Relaxed structures from a DFT study of Si on N's site at the I1 stacking fault on (0001) in AlN (P63mc)

They can include metastable forms and reference structures, such as a clean host or a free molecule. Learned potentials proposed many of the starting structures, and made any amorphous part.

A guest at one site (Al132N131Si, charge -1), relaxed in r2SCAN:
264
Lattice="9.3213 -5.3817 0 0 10.7633 0 -1.5536 0.8969 27.4203" pbc="T T T"
N 4.668 -2.693 1.845
N 7.765 -2.688 1.837
N 6.221 -0.003 1.845
N 4.667 2.694 1.837
N 7.764 2.688 1.845
N 0.002 5.389 1.844
N 3.109 5.389 1.845
N 6.21 5.379 1.844
N 1.555 8.068 1.837
N 3.112 -0.001 1.851
N 1.555 2.695 1.851
N -0.001 10.762 1.851
Al 7.758 -4.479 2.435
Al 1.555 0.897 2.443
Al 4.673 0.903 2.435
Al -0.009 3.595 2.435
Al 3.119 3.595 2.435
Al 0.001 8.958 2.435
Al 3.11 8.958 2.435
Al 6.216 -1.794 2.454
Al 7.769 0.897 2.455
Al 6.215 3.588 2.454
Al 1.555 6.28 2.454
Al 4.662 6.279 2.455
N 7.749 -4.474 4.315
N 6.216 -1.794 4.346
N 1.555 0.897 4.338
N 4.683 0.907 4.315
N 7.769 0.897 4.345
N -0.017 3.601 4.315
N 3.128 3.601 4.315
N 6.215 3.588 4.346
N 1.555 6.28 4.346
N 4.662 6.279 4.345
N 0 8.947 4.315
N 3.111 8.947 4.315
Al 3.143 -0.019 4.876
Al 1.555 2.731 4.876
Al -0.033 10.744 4.876
Al 4.665 -2.692 4.952
Al 7.772 -2.692 4.952
Al 6.219 -0.001 4.952
Al 4.66 2.69 4.952
Al 7.767 2.689 4.952
Al 0.001 5.385 4.952
Al 3.109 5.385 4.952
Al 6.213 5.381 4.952
Al 1.555 8.076 4.952
N 3.167 -0.033 6.728
N 1.555 2.759 6.728
N -0.057 10.73 6.728
N 4.675 -2.693 6.843
N 6.225 -0.009 6.843
N 7.757 2.688 6.843
N 0.005 5.394 6.843
N 3.105 5.394 6.843
N 6.207 5.373 6.843
N 7.785 -2.7 6.853
N 4.646 2.682 6.853
N 1.555 8.091 6.853
Al 1.555 0.897 7.131
Al 7.769 0.897 7.446
Al 4.662 6.279 7.446
Al 3.121 -1.778 7.454
Al 6.23 -1.802 7.456
Al 4.655 0.879 7.454
Al 0.021 3.591 7.454
Al 3.089 3.591 7.454
Al 6.202 3.58 7.456
Al 1.555 6.295 7.456
Al 7.777 6.26 7.454
Al -0.011 8.986 7.454
N 7.769 0.897 9.341
N 4.662 6.279 9.341
N 6.251 -1.814 9.361
Si 1.555 0.897 9.361
N 4.78 0.871 9.355
N 6.181 3.568 9.361
N -0.034 3.704 9.355
N 3.145 3.704 9.355
N 1.555 6.32 9.361
N 7.651 6.253 9.355
N -0.08 8.881 9.355
N 3.191 8.881 9.355
Al 7.815 -2.717 9.949
Al 4.616 2.665 9.949
Al 1.555 8.126 9.949
Al 6.284 -0.028 9.954
Al 7.711 2.647 9.954
Al 6.148 5.353 9.954
Al -0.007 5.455 9.954
Al 3.118 5.455 9.954
Al 4.721 8.029 9.954
Al 3.354 -0.141 10.059
Al 1.555 2.975 10.059
Al -0.244 10.622 10.059
N 7.784 -2.699 11.867
N 3.201 -0.053 11.949
N 6.241 -0.01 11.865
N 4.648 2.683 11.867
N 7.748 2.675 11.865
N 1.555 2.798 11.949
N -0.001 5.409 11.865
N 3.112 5.409 11.865
N 6.191 5.371 11.865
N 1.555 8.089 11.867
N 4.684 8.057 11.865
N -0.091 10.71 11.949
Al 1.555 0.897 12.258
Al 6.228 -1.8 12.448
Al 6.204 3.581 12.448
Al 1.555 6.293 12.448
Al 4.697 0.895 12.484
Al 7.769 0.897 12.464
Al -0.013 3.619 12.484
Al 3.124 3.619 12.484
Al 4.662 6.279 12.464
Al 7.735 6.277 12.484
Al -0.018 8.941 12.484
Al 3.128 8.941 12.484
N 1.555 0.897 14.306
N 7.753 -4.477 14.391
N 6.213 -1.792 14.368
N 4.679 0.905 14.391
N 7.769 0.897 14.379
N -0.013 3.599 14.391
N 3.124 3.599 14.391
N 6.219 3.59 14.368
N 1.555 6.276 14.368
N 4.662 6.279 14.379
N 0 8.952 14.391
N 3.111 8.952 14.391
Al 1.555 -0.882 14.937
Al 0.014 1.787 14.937
Al 3.096 1.787 14.937
Al 6.209 -3.58 14.976
Al 4.66 -0.895 14.962
Al 7.759 -0.895 14.976
Al 6.222 1.802 14.976
Al 1.555 4.483 14.962
Al 4.672 4.487 14.976
Al 7.772 4.486 14.962
Al 0.005 7.166 14.976
Al 3.105 7.166 14.976
N 1.555 -0.893 16.85
N 0.005 1.793 16.85
N 3.106 1.793 16.85
N 6.212 -3.583 16.872
N 4.662 -0.896 16.863
N 7.764 -0.895 16.872
N 6.22 1.798 16.872
N 1.555 4.485 16.863
N 4.668 4.487 16.872
N 7.77 4.485 16.863
N 0.003 7.17 16.872
N 3.107 7.17 16.872
Al 7.773 -4.482 17.435
Al 3.105 -1.792 17.435
Al 6.212 -1.791 17.45
Al 1.555 0.897 17.434
Al 4.659 0.9 17.435
Al 0.001 3.584 17.435
Al 3.109 3.584 17.435
Al 6.22 3.591 17.45
Al 1.555 6.274 17.45
Al 0.005 8.971 17.435
Al 7.769 0.897 17.451
Al 4.662 6.279 17.451
N 7.771 -4.483 19.337
N 3.107 -1.793 19.337
N 6.215 -1.793 19.346
N 1.555 0.897 19.336
N 4.661 0.898 19.337
N 7.769 0.897 19.347
N 0.001 3.587 19.337
N 3.109 3.587 19.337
N 6.217 3.589 19.346
N 1.555 6.277 19.346
N 4.662 6.279 19.347
N 0.003 8.97 19.337
Al 6.217 -3.588 19.924
Al 1.555 -0.895 19.92
Al 4.66 -0.895 19.922
Al 7.771 -0.898 19.924
Al 0.002 1.794 19.921
Al 3.108 1.794 19.92
Al 6.214 1.794 19.923
Al 1.555 4.482 19.922
Al 4.661 4.484 19.924
Al 7.772 4.487 19.922
Al 0.002 7.178 19.924
Al 3.108 7.177 19.923
N 6.217 -3.588 21.82
N 1.555 -0.896 21.818
N 4.662 -0.896 21.819
N 7.77 -0.897 21.82
N 0.002 1.794 21.818
N 3.108 1.794 21.818
N 6.215 1.794 21.819
N 1.555 4.484 21.819
N 4.661 4.485 21.82
N 7.77 4.486 21.819
N 0.002 7.177 21.82
N 3.109 7.177 21.819
Al 7.77 -4.484 22.407
Al 3.108 -1.793 22.405
Al 6.216 -1.793 22.405
Al 1.555 0.898 22.406
Al 4.661 0.898 22.405
Al 7.769 0.897 22.404
Al 0.002 3.587 22.407
Al 3.108 3.587 22.406
Al 6.216 3.588 22.404
Al 1.555 6.278 22.404
Al 4.662 6.279 22.404
Al 0.002 8.971 22.406
N 7.77 -4.484 24.301
N 3.108 -1.793 24.298
N 6.216 -1.794 24.3
N 1.555 0.898 24.301
N 4.662 0.898 24.298
N 7.769 0.897 24.298
N 0.002 3.588 24.301
N 3.108 3.588 24.3
N 6.217 3.588 24.298
N 1.555 6.278 24.298
N 4.663 6.279 24.298
N 0.002 8.971 24.3
Al 6.216 -3.588 24.891
Al 1.556 -0.896 24.891
Al 4.662 -0.896 24.888
Al 7.77 -0.896 24.891
Al 0.002 1.794 24.893
Al 3.109 1.794 24.891
Al 6.216 1.794 24.888
Al 1.555 4.486 24.891
Al 4.663 4.485 24.887
Al 7.769 4.485 24.891
Al 0.002 7.175 24.887
Al 3.109 7.176 24.888
N 6.215 -3.588 26.783
N 1.556 -0.897 26.783
N 4.662 -0.896 26.777
N 7.77 -0.895 26.783
N 0.002 1.794 26.787
N 3.109 1.793 26.783
N 6.216 1.794 26.779
N 1.555 4.486 26.783
N 4.663 4.486 26.777
N 7.768 4.485 26.783
N 0.002 7.175 26.777
N 3.109 7.176 26.779
Al 7.768 -4.485 27.379
Al 3.112 -1.795 27.376
Al 6.213 -1.792 27.372
Al 1.556 0.897 27.38
Al 4.665 0.896 27.376
Al 0.002 3.59 27.379
Al 3.111 3.59 27.372
Al 6.213 3.587 27.376
Al -1.552 6.282 27.376
Al 1.555 6.282 27.376
Al 4.659 6.277 27.376
Al 0.002 8.967 27.372

A guest at one site (Al132N131Si, charge -1), relaxed in r2SCAN:
264
Lattice="9.3213 -5.3817 0 0 10.7633 0 -1.5536 0.8969 27.4203" pbc="T T T"
N 7.651 -2.666 1.885
N 3.143 -0.116 1.885
N 6.179 0.019 1.89
Si 1.554 2.689 1.89
N 4.778 2.716 1.885
N 7.768 2.689 1.87
N 6.249 5.4 1.89
N -0.082 5.468 1.885
N 3.189 5.468 1.885
N 1.554 8.03 1.89
N 4.661 8.071 1.87
N -0.035 10.647 1.885
Al 7.813 -4.46 2.477
Al 6.147 -1.767 2.483
Al 4.616 0.921 2.477
Al 7.709 0.939 2.483
Al 6.282 3.615 2.483
Al 1.554 6.225 2.477
Al 4.72 6.321 2.483
Al -0.008 8.895 2.483
Al 3.116 8.895 2.483
Al 9.078 -1.655 2.592
Al 1.554 0.614 2.592
Al 3.351 3.727 2.592
N 7.779 -4.48 4.394
N 6.191 -1.786 4.394
N 4.65 0.902 4.394
N 7.748 0.911 4.394
N 6.238 3.596 4.394
N 1.554 6.264 4.394
N 4.681 6.292 4.394
N -0.003 8.942 4.394
N 3.11 8.942 4.394
N 1.554 0.791 4.486
N -0.09 3.638 4.486
N 3.197 3.638 4.486
Al 1.554 2.689 4.799
Al 7.732 -2.694 5.012
Al 3.127 -0.032 5.012
Al 6.205 0.004 4.977
Al 4.696 2.687 5.012
Al 7.768 2.689 4.991
Al -0.016 5.412 5.012
Al 3.124 5.412 5.012
Al 6.224 5.386 4.977
Al 1.554 8.06 4.977
Al 4.661 8.071 4.991
Al -0.019 10.732 5.012
N 1.554 2.689 6.811
N 7.748 -2.702 6.905
N 3.126 -0.014 6.905
N 6.217 -0.003 6.884
N 4.68 2.679 6.905
N 7.768 2.689 6.892
N -0.001 5.402 6.905
N 3.109 5.402 6.905
N 6.212 5.379 6.884
N 1.554 8.074 6.884
N 4.661 8.071 6.892
N -0.018 10.75 6.905
Al 1.554 0.907 7.419
Al 0.011 3.58 7.419
Al 3.097 3.58 7.419
Al 6.21 -1.793 7.475
Al 4.668 0.891 7.478
Al 7.763 0.898 7.475
Al 6.219 3.589 7.475
Al 1.554 6.286 7.478
Al 4.666 6.279 7.475
Al 7.761 6.273 7.478
Al 0.001 8.962 7.475
Al 3.107 8.962 7.475
N 1.554 0.898 9.341
N 0.002 3.585 9.341
N 3.105 3.585 9.341
N 6.211 -1.792 9.373
N 4.663 0.894 9.374
N 7.764 0.896 9.373
N 6.217 3.589 9.373
N 1.554 6.28 9.374
N 4.665 6.278 9.373
N 7.765 6.275 9.374
N 0.001 8.963 9.373
N 3.106 8.963 9.373
Al 7.773 -2.689 9.936
Al 0.005 0.001 9.936
Al 3.102 0.001 9.936
Al 1.554 2.689 9.926
Al 4.656 2.692 9.936
Al 0 5.374 9.936
Al 3.108 5.374 9.936
Al 6.213 -0.001 9.954
Al 7.768 2.689 9.952
Al 6.216 5.381 9.954
Al 1.554 8.069 9.954
Al 4.661 8.071 9.952
N 7.77 -2.691 11.839
N 0.002 -0.001 11.839
N 3.105 -0.001 11.839
N 6.214 -0.002 11.85
N 1.554 2.689 11.832
N 4.659 2.691 11.839
N 7.768 2.689 11.849
N 0 5.378 11.839
N 3.108 5.378 11.839
N 6.215 5.38 11.849
N 1.554 8.07 11.849
N 4.661 8.071 11.849
Al 7.77 -4.485 12.423
Al 3.107 -1.793 12.427
Al 6.217 -1.796 12.427
Al 1.554 0.897 12.422
Al 4.658 0.897 12.423
Al 7.77 0.894 12.427
Al 0.002 3.585 12.422
Al 3.105 3.585 12.422
Al 6.212 3.585 12.427
Al 1.554 6.274 12.423
Al 4.659 6.276 12.427
Al 0 8.97 12.427
N 7.769 -4.486 14.334
N 3.107 -1.794 14.336
N 6.216 -1.796 14.337
N 1.554 0.897 14.333
N 4.66 0.896 14.334
N 7.769 0.894 14.337
N 0.001 3.586 14.334
N 3.106 3.586 14.333
N 6.213 3.585 14.336
N 1.554 6.276 14.334
N 4.66 6.277 14.337
N 0 8.969 14.337
Al 1.554 -0.897 14.934
Al 4.662 -0.898 14.934
Al 7.769 -0.9 14.935
Al 0 1.792 14.935
Al 3.107 1.792 14.934
Al 6.215 1.791 14.934
Al 1.554 4.483 14.935
Al 4.659 4.482 14.934
Al 7.767 4.484 14.934
Al 0.001 7.174 14.935
Al 3.106 7.174 14.934
Al 6.215 7.173 14.935
N 1.554 -0.898 16.827
N 4.661 -0.899 16.827
N 7.769 -0.899 16.83
N 0 1.793 16.829
N 3.107 1.792 16.828
N 6.215 1.792 16.827
N 1.553 4.483 16.829
N 4.66 4.482 16.827
N 7.767 4.484 16.827
N 0.001 7.174 16.829
N 3.106 7.174 16.827
N 6.215 7.174 16.829
Al 6.214 -1.795 17.419
Al 1.553 0.895 17.419
Al 4.661 0.895 17.416
Al 7.768 0.895 17.419
Al 0 3.586 17.421
Al 3.107 3.586 17.419
Al 6.214 3.586 17.417
Al 1.554 6.277 17.419
Al 4.66 6.276 17.416
Al 7.768 6.276 17.419
Al 0 8.969 17.416
Al 3.107 8.968 17.417
N 6.214 -1.795 19.311
N 1.553 0.894 19.312
N 4.662 0.895 19.306
N 7.767 0.895 19.311
N 0 3.586 19.315
N 3.108 3.587 19.312
N 6.214 3.586 19.307
N 1.555 6.277 19.312
N 4.66 6.276 19.306
N 7.768 6.276 19.312
N 0 8.969 19.306
N 3.107 8.968 19.307
Al 4.658 -0.897 19.905
Al 7.767 -0.898 19.908
Al 0 1.791 19.908
Al 3.11 1.791 19.901
Al 6.211 1.794 19.905
Al 1.555 4.484 19.908
Al 4.664 4.485 19.905
Al 7.768 4.48 19.905
Al 0 7.177 19.901
Al 3.11 7.175 19.905
Al 6.212 7.172 19.901
Al 1.554 9.861 19.905
N 4.655 -0.895 21.794
N 7.765 -0.897 21.8
N 0 1.789 21.8
N 3.112 1.79 21.786
N 6.209 1.795 21.794
N 1.557 4.485 21.8
N 4.666 4.486 21.794
N 7.768 4.476 21.794
N 0 7.179 21.786
N 3.113 7.177 21.794
N 6.21 7.171 21.786
N 1.554 9.858 21.794
Al 6.203 -1.801 22.384
Al 1.564 0.888 22.384
Al 4.66 0.896 22.403
Al 7.767 0.908 22.384
Al 0 3.586 22.392
Al 3.119 3.581 22.384
Al 6.214 3.586 22.404
Al 1.555 6.289 22.384
Al 4.661 6.277 22.403
Al 7.758 6.27 22.384
Al 0 8.967 22.403
Al 3.107 8.968 22.404
N 6.194 -1.805 24.264
N 1.573 0.882 24.264
N 4.66 0.896 24.295
N 7.766 0.918 24.264
N 0 3.586 24.287
N 3.128 3.576 24.264
N 6.214 3.586 24.295
N 1.556 6.3 24.264
N 4.661 6.277 24.295
N 7.749 6.264 24.264
N 0 8.967 24.295
N 3.107 8.968 24.295
Al 7.733 -0.879 24.826
Al 0 1.752 24.826
Al 1.588 4.503 24.826
Al 6.217 -3.588 24.901
Al 4.658 -0.898 24.902
Al 3.105 1.794 24.901
Al 6.212 1.794 24.902
Al 4.664 4.484 24.902
Al 7.768 4.48 24.902
Al 0 7.171 24.901
Al 3.11 7.176 24.902
Al 1.554 9.862 24.902
N 7.709 -0.865 26.677
N 0 1.725 26.677
N 1.612 4.517 26.677
N 6.23 -3.58 26.803
N 4.652 -0.89 26.793
N 3.091 1.801 26.803
N 6.203 1.795 26.793
N 4.669 4.492 26.793
N 7.771 4.471 26.793
N 0 7.155 26.803
N 3.119 7.177 26.793
N 1.55 9.853 26.793
Al 0 3.586 27.081
Al 6.222 -1.777 27.404
Al -1.533 0.893 27.404
Al 1.533 0.893 27.404
Al 4.647 0.903 27.405
Al 7.756 0.879 27.404
Al 3.099 3.605 27.404
Al 6.214 3.586 27.395
Al 1.566 6.26 27.404
Al 4.675 6.285 27.405
Al 0 8.952 27.405
Al 3.107 8.968 27.395

A guest at one site (Al132N131Si, charge -1), relaxed in r2SCAN:
264
Lattice="9.3213 -5.3817 0 0 10.7633 0 -1.5536 0.8969 27.4203" pbc="T T T"
Al 3.352 -0.141 0.102
Al 1.555 2.972 0.102
Al 9.079 5.241 0.102
N 7.78 -2.698 1.904
N 6.239 -0.01 1.904
N 4.65 2.684 1.904
N 7.748 2.675 1.904
N -0.002 5.407 1.904
N 3.111 5.407 1.904
N 6.192 5.371 1.904
N 1.555 8.085 1.904
N 4.682 8.057 1.904
N 3.198 -0.052 1.996
N 1.555 2.794 1.996
N -0.089 10.711 1.996
Al 1.555 0.897 2.309
Al 6.225 -1.8 2.487
Al 4.697 0.898 2.522
Al 7.769 0.897 2.501
Al -0.018 3.617 2.522
Al 3.127 3.617 2.522
Al 6.206 3.582 2.487
Al 1.555 6.289 2.487
Al 4.662 6.278 2.501
Al 7.733 6.28 2.522
Al -0.015 8.938 2.522
Al 3.124 8.938 2.522
N 1.555 0.897 4.321
N 6.213 -1.793 4.394
N 4.681 0.907 4.415
N 7.769 0.897 4.402
N -0.017 3.599 4.415
N 3.126 3.599 4.415
N 6.218 3.589 4.394
N 1.555 6.275 4.394
N 4.662 6.278 4.402
N 7.749 6.288 4.415
N 0 8.947 4.415
N 3.109 8.947 4.415
Al 0.012 0.006 4.929
Al 3.097 0.006 4.929
Al 1.555 2.678 4.929
Al 4.666 -2.693 4.986
Al 7.761 -2.687 4.988
Al 6.22 -0.003 4.986
Al 4.669 2.695 4.988
Al 7.764 2.688 4.986
Al 0.001 5.387 4.986
Al 3.108 5.387 4.986
Al 6.211 5.378 4.986
Al 1.555 8.064 4.988
N 4.666 -2.692 6.883
N 7.766 -2.69 6.884
N 0.003 0.001 6.851
N 3.106 0.001 6.851
N 6.218 -0.004 6.883
N 1.555 2.688 6.851
N 4.664 2.692 6.884
N 7.764 2.689 6.883
N 0.002 5.386 6.883
N 3.107 5.386 6.883
N 6.212 5.378 6.883
N 1.555 8.069 6.884
Al 7.774 -4.488 7.446
Al 3.108 -1.788 7.446
Al 1.554 0.897 7.436
Al 4.657 0.893 7.446
Al 0.006 3.585 7.446
Al 3.103 3.585 7.446
Al 0.001 8.975 7.446
Al 6.216 -1.795 7.465
Al 7.769 0.897 7.463
Al 6.214 3.587 7.465
Al 1.555 6.28 7.465
Al 4.662 6.278 7.463
N 7.771 -4.487 9.349
N 3.109 -1.792 9.349
N 1.554 0.897 9.342
N 4.66 0.895 9.349
N 0.003 3.587 9.349
N 3.106 3.587 9.349
N 0.001 8.972 9.349
N 6.216 -1.794 9.36
N 7.769 0.897 9.359
N 6.215 3.587 9.36
N 1.555 6.278 9.36
N 4.662 6.278 9.359
Al 4.66 -2.69 9.936
Al 7.771 -2.693 9.933
Al 0.003 0.001 9.932
Al 3.106 0.001 9.932
Al 6.213 0.001 9.936
Al 1.554 2.688 9.932
Al 4.659 2.689 9.932
Al 7.771 2.692 9.936
Al 0.001 5.379 9.937
Al 3.108 5.379 9.936
Al 6.217 5.382 9.937
Al 1.554 8.075 9.932
N 4.661 -2.69 11.833
N 7.77 -2.692 11.831
N 0.002 0 11.83
N 3.107 0 11.83
N 6.214 0 11.833
N 1.554 2.689 11.83
N 4.661 2.69 11.83
N 7.77 2.691 11.833
N 0.001 5.38 11.833
N 3.109 5.38 11.833
N 6.217 5.382 11.833
N 1.554 8.073 11.83
Al 7.77 -4.485 12.42
Al 3.107 -1.793 12.418
Al 6.216 -1.794 12.418
Al 1.554 0.897 12.419
Al 4.66 0.897 12.418
Al 7.769 0.896 12.418
Al 0.001 3.586 12.42
Al 3.108 3.586 12.419
Al 6.215 3.587 12.417
Al 1.555 6.278 12.417
Al 4.662 6.279 12.418
Al 0.002 8.97 12.419
N 7.77 -4.485 14.327
N 3.107 -1.794 14.324
N 6.216 -1.795 14.326
N 1.554 0.897 14.327
N 4.661 0.897 14.324
N 7.769 0.896 14.325
N 0.001 3.587 14.327
N 3.108 3.587 14.326
N 6.215 3.587 14.324
N 1.555 6.278 14.324
N 4.662 6.279 14.325
N 0.001 8.97 14.326
Al 6.215 -3.589 14.929
Al 1.555 -0.897 14.93
Al 4.661 -0.897 14.926
Al 7.769 -0.897 14.929
Al 0.001 1.793 14.932
Al 3.108 1.793 14.93
Al 6.215 1.793 14.927
Al 1.554 4.485 14.929
Al 4.662 4.485 14.926
Al 7.768 4.484 14.929
Al 0.001 7.175 14.926
Al 3.108 7.175 14.927
N 1.556 -0.897 16.822
N 4.661 -0.897 16.816
N 7.769 -0.896 16.821
N 0.001 1.794 16.825
N 3.109 1.793 16.822
N 6.215 1.794 16.817
N 1.554 4.486 16.821
N 4.662 4.485 16.816
N 7.767 4.484 16.821
N 0.001 7.174 16.816
N 3.108 7.175 16.817
N 6.214 7.174 16.821
Al 3.111 -1.796 17.415
Al 6.213 -1.793 17.41
Al 1.556 0.896 17.418
Al 4.665 0.895 17.415
Al 7.769 0.9 17.414
Al 0.001 3.589 17.417
Al 3.11 3.589 17.41
Al 6.212 3.586 17.415
Al 1.554 6.282 17.415
Al 4.659 6.276 17.414
Al 7.767 6.277 17.417
Al 0.001 8.966 17.41
N 3.114 -1.797 19.303
N 6.211 -1.792 19.296
N 1.558 0.895 19.31
N 4.667 0.893 19.303
N 7.769 0.903 19.303
N 0.001 3.591 19.31
N 3.113 3.59 19.296
N 6.209 3.584 19.303
N 1.554 6.285 19.303
N 4.656 6.275 19.303
N 7.766 6.277 19.31
N 0.001 8.964 19.296
Al 6.204 -3.583 19.894
Al 4.662 -0.898 19.913
Al 7.759 -0.89 19.894
Al 0.001 1.794 19.901
Al 3.119 1.799 19.894
Al 6.215 1.794 19.914
Al 1.565 4.491 19.894
Al 4.661 4.484 19.913
Al 7.768 4.472 19.894
Al 0.001 7.176 19.913
Al 3.108 7.175 19.914
Al 1.555 9.854 19.894
N 4.662 -0.898 21.805
N 7.75 -0.884 21.774
N 0.001 1.794 21.797
N 3.129 1.803 21.774
N 6.215 1.794 21.804
N 1.574 4.497 21.774
N 4.661 4.484 21.805
N 7.767 4.461 21.774
N 0.001 7.176 21.805
N 3.108 7.175 21.804
N 6.194 7.185 21.774
N 1.556 9.843 21.774
Al 1.589 0.877 22.335
Al 0.001 3.627 22.335
Al 7.734 6.258 22.335
Al 3.111 -1.796 22.412
Al 6.218 -1.796 22.411
Al 4.664 0.895 22.412
Al 7.768 0.9 22.412
Al 3.105 3.586 22.411
Al 6.213 3.586 22.412
Al 1.555 6.281 22.412
Al 4.659 6.277 22.412
Al 0.001 8.972 22.411
N 1.613 0.863 24.187
N 0.001 3.655 24.187
N 7.71 6.244 24.187
N 3.12 -1.797 24.303
N 6.231 -1.803 24.313
N 4.67 0.888 24.303
N 7.772 0.908 24.303
N 3.092 3.578 24.313
N 6.203 3.584 24.303
N 1.551 6.29 24.303
N 4.653 6.269 24.303
N 0.001 8.988 24.313
Al 0.001 1.794 24.591
Al 1.567 -0.881 24.914
Al 4.676 -0.905 24.915
Al 7.789 -0.895 24.914
Al 3.1 1.775 24.914
Al 6.215 1.794 24.905
Al 1.534 4.487 24.914
Al 4.648 4.476 24.915
Al 7.756 4.501 24.914
Al 0.001 7.191 24.915
Al 3.108 7.175 24.905
Al 6.223 7.156 24.914
N 4.697 -0.917 26.82
N 7.734 -0.782 26.815
Si 0.001 1.794 26.82
N 3.225 1.767 26.815
N 6.215 1.794 26.801
N 7.687 4.396 26.815
N 4.627 4.464 26.82
N 1.59 4.599 26.815
N 6.098 7.148 26.815
N 0.001 7.216 26.82
N 3.108 7.175 26.801
N 1.636 9.778 26.815
Al 6.261 -1.82 27.407
Al 4.729 0.868 27.413
Al 7.76 0.969 27.413
Al 6.157 3.544 27.413
Al 3.063 3.561 27.407
Al 4.594 6.249 27.413
Al 1.563 6.351 27.413
Al 3.167 8.925 27.413
Al 0.001 9.022 27.407
